Relaxed structures: Im-3m Li(100) on Im-3m Mo(100)

4 cells of Li(100) on 5 of Mo(100), with [010] along [02-1]; the film is strained by +1.3% and +1.3% in the plane and −1.9% along its normal. The learned potential PET-MAD placed the film on the substrate, for up to three pairs of terminations. DFT then relaxed up to 6 Å on each side of the interface, with the rest of the substrate held and the rest of the film rigid, and the same atoms of each slab alone.

The interface (Li28Mo40), relaxed in r2SCAN+rVV10:
68
Lattice="3.1488 6.2976 0 -6.2976 3.1488 0 0 0 35.84" pbc="T T F"
Mo -1.565 1.579 6.919
Mo -4.713 4.728 6.919
Mo -1.565 4.728 6.919
Mo 1.584 4.728 6.919
Mo -1.565 7.877 6.919
Mo -6.295 3.149 8.271
Mo -3.146 3.149 8.271
Mo 0.003 3.149 8.271
Mo -3.146 6.298 8.271
Mo 0.003 6.298 8.271
Mo -1.572 1.576 9.931
Mo -4.721 4.724 9.931
Mo -1.572 4.724 9.931
Mo 1.577 4.724 9.931
Mo -1.572 7.873 9.931
Mo 0 0 11.464
Mo -3.149 3.149 11.464
Mo 0 3.149 11.464
Mo -3.149 6.298 11.464
Mo 0 6.298 11.464
Mo -1.575 1.577 13.079
Mo -4.722 4.721 13.083
Mo -1.573 4.725 13.079
Mo 1.575 4.724 13.084
Mo -1.575 7.87 13.08
Mo 0 -0.001 14.59
Mo -3.149 3.148 14.589
Mo 0.003 3.149 14.584
Mo -3.147 6.296 14.586
Mo 0.002 6.298 14.592
Mo -1.567 1.579 16.224
Mo -4.721 4.72 16.236
Mo -1.567 4.725 16.226
Mo 1.578 4.721 16.24
Mo -1.584 7.867 16.23
Mo -0.011 0.007 17.605
Mo -3.147 3.116 17.605
Mo -0.016 3.166 17.59
Mo -3.126 6.251 17.603
Mo 0.016 6.351 17.616
Li 1.617 4.679 19.208
Li -1.551 4.69 19.286
Li -4.796 4.772 19.254
Li -1.633 7.865 19.293
Li -1.492 1.622 19.43
Li -3.357 3.277 20.768
Li 0.093 6.028 20.845
Li -3.11 6.5 21.07
Li 0.338 3.011 21.605
Li 2.978 6.271 21.784
Li -1.912 4.609 22.658
Li -0.528 7.781 22.718
Li -1.245 2.267 24.195
Li -4.394 3.841 24.195
Li 0.329 5.415 24.195
Li -2.82 6.99 24.195
Li 1.116 3.055 25.849
Li -2.033 4.63 25.849
Li 2.69 6.204 25.849
Li -0.459 7.778 25.849
Li -1.244 2.272 27.48
Li -4.393 3.846 27.48
Li 0.33 5.421 27.48
Li -2.819 6.995 27.48
Li 1.116 3.059 29.293
Li -2.033 4.633 29.293
Li 2.69 6.208 29.293
Li -0.458 7.782 29.293

The strained slab of Im-3m Li(100) alone (Li28), relaxed in r2SCAN+rVV10:
28
Lattice="3.1488 6.2976 0 -6.2976 3.1488 0 0 0 24" pbc="T T F"
Li 1.139 3.005 6.388
Li -2.01 4.579 6.388
Li 2.713 6.154 6.388
Li -0.436 7.728 6.388
Li -1.223 2.217 8.289
Li -4.372 3.791 8.289
Li 0.351 5.366 8.289
Li -2.797 6.94 8.289
Li 1.139 3.003 10.086
Li -2.01 4.578 10.086
Li 2.713 6.152 10.086
Li -0.436 7.727 10.086
Li -1.223 2.215 12.002
Li -4.372 3.789 12.002
Li 0.352 5.364 12.002
Li -2.797 6.938 12.002
Li 1.138 3.004 13.655
Li -2.01 4.578 13.655
Li 2.713 6.152 13.655
Li -0.436 7.727 13.655
Li -1.222 2.22 15.287
Li -4.37 3.795 15.287
Li 0.353 5.369 15.287
Li -2.796 6.944 15.287
Li 1.139 3.007 17.099
Li -2.01 4.582 17.099
Li 2.713 6.156 17.099
Li -0.436 7.73 17.099
